Relaxed structures: LaAlO3/SrTiO3 on NaTa0.75Nb0.25O3(001)

Each layer is strained to the substrate's lattice, and an alloy is one ordered cell. In a superlattice, the layers' middles were held while the interfaces relaxed.

Bulk SrTiO3, strained in its (001) plane, started from a⁻a⁻c⁺ tilts (SrTiO3), relaxed in r2SCAN:
{"group": "Pnma", "cell": {"a": 5.491, "b": 7.837, "c": 5.491}, "sites": [["O", "4c", 0, 0.25, 0.0217], ["O", "8d", 0.2499, 0.011, 0.7499], ["Sr", "4c", 0, 0.75, 0.4993], ["Ti", "4a", 0, 0, 0]]}

Bulk SrTiO3, strained in its (001) plane, started from a⁻a⁻c⁻ tilts (SrTiO3), relaxed in r2SCAN:
{"group": "C2/c", "cell": {"a": 9.583, "b": 5.491, "c": 5.491, "beta": 124.95}, "sites": [["O", "4e", 0, 0.2504, 0.75], ["O", "8f", 0.2498, 0.0204, 0.7294], ["Sr", "4e", 0, 0.25, 0.25], ["Ti", "4c", 0.25, 0.25, 0]]}

A superlattice of the two layers (11 Al, 11 La, 72 O, 13 Sr and 13 Ti atoms), relaxed in r2SCAN:
120
Lattice="5.491 0 0 0 5.491 0 0 -0.0017 45.9923" pbc="T T T"
O 4.119 1.338 0.13
O 4.158 4.111 0.13
La 5.488 2.739 1.844
La 2.736 5.486 1.843
O 0.222 0.001 1.854
O 2.532 2.744 1.886
O 4.122 1.377 3.557
O 4.114 4.12 3.556
Al 2.75 2.743 3.741
Al 5.486 5.489 3.715
O 1.378 1.367 3.882
O 1.369 4.112 3.881
La 0 2.744 5.581
O 2.987 2.745 5.586
La 2.748 5.49 5.581
O 5.249 5.49 5.58
O 1.373 1.373 7.274
O 1.373 4.118 7.274
Al 0 0 7.442
Al 2.745 2.745 7.442
O 4.118 1.373 7.61
O 4.118 4.118 7.61
O 0.244 0 9.302
La 2.743 0 9.302
La 0.003 2.745 9.302
O 2.501 2.746 9.302
O 4.118 1.373 10.995
O 4.118 4.118 10.995
Al 0 0 11.163
Al 2.745 2.745 11.163
O 1.373 1.373 11.331
O 1.373 4.118 11.331
La 2.748 0 13.023
O 5.247 0 13.023
O 2.99 2.745 13.023
La 5.488 2.746 13.023
O 1.363 1.382 14.721
O 1.378 4.126 14.724
Al 5.485 0.002 14.883
Al 2.751 2.748 14.883
O 4.107 1.364 15.042
O 4.121 4.116 15.042
O 0.215 0.004 16.74
O 2.532 2.745 16.739
La 0.008 2.752 16.741
La 2.742 0.007 16.763
O 4.148 1.413 18.489
O 4.102 4.133 18.475
Al 0.008 0.007 18.594
Al 2.725 2.751 18.594
O 1.362 1.381 18.725
O 1.319 4.076 18.726
Sr 2.737 0.015 20.436
La 5.476 2.762 20.395
O 2.903 2.75 20.494
O 5.356 5.479 20.496
O 1.194 1.548 22.315
Ti 5.47 0.006 22.41
Ti 2.748 2.754 22.413
O 1.514 4.257 22.357
O 3.962 1.214 22.503
O 4.293 3.939 22.485
O 0.075 0.008 24.389
Sr 0.002 2.732 24.412
O 2.672 2.742 24.389
Sr 2.741 5.478 24.416
O 4.22 1.469 26.327
O 4.017 4.215 26.319
O 1.481 1.26 26.387
Ti 2.74 2.735 26.354
O 1.266 4.006 26.386
Ti 0.005 5.482 26.353
O 2.767 2.746 28.318
Sr 5.488 2.739 28.324
Sr 2.749 5.484 28.324
O 5.469 5.489 28.318
Ti 0 -0.001 30.283
O 4.006 1.26 30.285
O 1.261 1.484 30.282
Ti 2.745 2.745 30.283
O 4.23 4.005 30.285
O 1.485 4.23 30.282
O 0.002 -0.001 32.247
Sr 2.745 -0.001 32.247
Sr 0 2.745 32.247
O 2.743 2.745 32.247
Ti 0 -0.001 34.211
O 1.485 1.26 34.212
O 4.23 1.484 34.209
Ti 2.745 2.745 34.211
O 1.261 4.005 34.212
O 4.006 4.229 34.209
Sr 2.746 -0.001 36.174
O 5.489 -0.001 36.174
Sr 0 2.744 36.174
O 2.748 2.744 36.174
O 1.261 1.49 38.118
Ti 2.739 2.745 38.12
O 1.489 4.231 38.118
Ti 0.005 -0.001 38.165
O 4.005 1.266 38.16
O 4.225 4.006 38.16
Sr 2.744 0.003 40.1
Sr 0 2.748 40.1
O 2.685 2.742 40.104
O 0.056 5.487 40.097
O 4.199 1.456 42.003
Ti 2.75 2.744 42.023
O 4.03 4.2 42.004
O 1.453 1.291 42.13
O 1.291 4.032 42.13
Ti 5.48 5.489 42.128
O 2.874 2.742 44.018
Sr 5.49 2.737 44.009
Sr 2.74 5.483 44.007
O 5.372 5.487 44.042
O 1.345 1.375 45.877
Ti 2.717 2.741 45.906
O 1.386 4.148 45.879
Al 0.008 5.486 45.946
